Relaxed structures: F-43m NbRuSb(100) on Fm-3m SrS(100)

2 cells of NbRuSb(100) on 2 of SrS(100), with [001] along [001]; the film is strained by −2.0% and −2.0% in the plane and +2.1% along its normal. The learned potential PET-MAD placed the film on the substrate, for up to three pairs of terminations. DFT then relaxed up to 6 Å on each side of the interface, with the rest of the substrate held and the rest of the film rigid, and the same atoms of each slab alone.

The interface (16 Nb, 16 Ru, 12 S, 16 Sb and 12 Sr atoms), relaxed in r2SCAN+rVV10:
72
Lattice="4.2603 4.2603 0 -4.2603 4.2603 0 0 0 56" pbc="T T F"
S 0.004 0.003 7.349
S 0.004 4.264 7.349
Sr -2.126 2.133 7.395
Sr -2.126 6.393 7.395
Sr -4.255 4.264 10.337
Sr 0.005 4.264 10.337
S -2.127 2.134 10.352
S 2.133 2.134 10.352
S 0 0 13.359
Sr -2.13 2.13 13.359
Sr 2.13 2.13 13.359
S 0 4.26 13.359
Sr 0 0 16.371
S -2.13 2.13 16.371
S 2.13 2.13 16.371
Sr 0 4.26 16.371
S 0.019 4.249 19.347
S 4.23 4.249 19.346
Sr -2.136 2.153 19.396
Sr -2.136 6.345 19.396
Sr 0.177 4.24 22.289
Sr 4.061 4.24 22.288
S -2.141 2.232 22.51
S -2.141 6.245 22.522
Ru -2.143 4.227 24.206
Nb -2.144 6.362 25.448
Nb 2.116 6.361 25.447
Sb 0.108 4.232 25.524
Sb 4.125 4.232 25.524
Ru -0.013 2.102 27.078
Ru -0.016 6.362 27.077
Nb -0.009 4.231 28.626
Sb -2.145 6.361 28.628
Sb 2.116 6.361 28.627
Nb -0.02 8.492 28.626
Ru -2.144 4.231 30.192
Ru 2.116 4.231 30.192
Sb -0.015 4.23 31.761
Nb -2.144 6.364 31.763
Nb 2.116 6.364 31.763
Sb -0.015 8.49 31.761
Ru -0.014 2.101 33.331
Ru -0.014 6.361 33.331
Nb -0.014 4.234 34.901
Sb -2.145 6.36 34.899
Sb 2.115 6.36 34.899
Nb -0.014 8.494 34.901
Ru -2.144 4.231 36.469
Ru 2.116 4.231 36.469
Sb -0.015 4.23 38.038
Nb -2.144 6.364 38.04
Nb 2.116 6.364 38.04
Sb -0.015 8.49 38.038
Ru -0.014 2.101 39.607
Ru -0.014 6.361 39.607
Nb -0.014 4.234 41.178
Sb -2.145 6.36 41.176
Sb 2.115 6.36 41.176
Nb -0.014 8.494 41.178
Ru -2.144 4.231 42.746
Ru 2.116 4.231 42.746
Sb -0.008 4.233 44.277
Nb -2.145 6.354 44.328
Nb 2.116 6.378 44.326
Sb -0.021 8.494 44.279
Ru -0.014 2.105 45.856
Ru -0.015 6.363 45.856
Nb 0.134 4.236 47.31
Nb 4.095 4.235 47.313
Sb -2.144 2.36 47.609
Sb -2.144 6.101 47.615
Ru 2.121 4.229 48.679

The strained slab of F-43m NbRuSb(100) alone (16 Nb, 16 Ru and 16 Sb atoms), relaxed in r2SCAN+rVV10:
48
Lattice="4.2603 4.2603 0 -4.2603 4.2603 0 0 0 38.4" pbc="T T F"
Ru -2.151 4.219 6.989
Sb 0.222 4.218 8.085
Sb 3.998 4.218 8.085
Nb -2.151 2.213 8.329
Nb -2.151 6.222 8.329
Ru -0.021 2.087 9.813
Ru -0.02 6.348 9.813
Nb -0.016 4.218 11.332
Nb -0.025 8.478 11.332
Sb 2.11 6.345 11.385
Sb -2.151 6.35 11.385
Ru -2.151 4.217 12.925
Ru 2.109 4.217 12.925
Sb -0.022 4.216 14.494
Nb -2.151 6.35 14.495
Nb 2.109 6.35 14.495
Sb -0.022 8.476 14.494
Ru -0.021 2.087 16.063
Ru -0.021 6.347 16.063
Nb -0.021 4.22 17.634
Sb -2.152 6.346 17.632
Sb 2.108 6.346 17.632
Nb -0.021 8.48 17.634
Ru -2.151 4.217 19.202
Ru 2.109 4.217 19.202
Sb -0.022 4.216 20.77
Nb -2.151 6.35 20.772
Nb 2.109 6.35 20.772
Sb -0.022 8.476 20.77
Ru -0.021 2.087 22.34
Ru -0.021 6.347 22.34
Nb -0.021 4.22 23.911
Sb -2.152 6.346 23.909
Sb 2.108 6.346 23.909
Nb -0.021 8.48 23.911
Ru -2.151 4.217 25.478
Ru 2.109 4.217 25.478
Sb -0.015 4.219 27.01
Sb -0.027 8.48 27.012
Nb -2.151 6.34 27.061
Nb 2.109 6.364 27.059
Ru -0.021 2.091 28.589
Ru -0.021 6.349 28.589
Nb 0.128 4.222 30.042
Nb 4.089 4.221 30.046
Sb -2.15 2.346 30.342
Sb -2.151 6.087 30.347
Ru 2.115 4.215 31.411
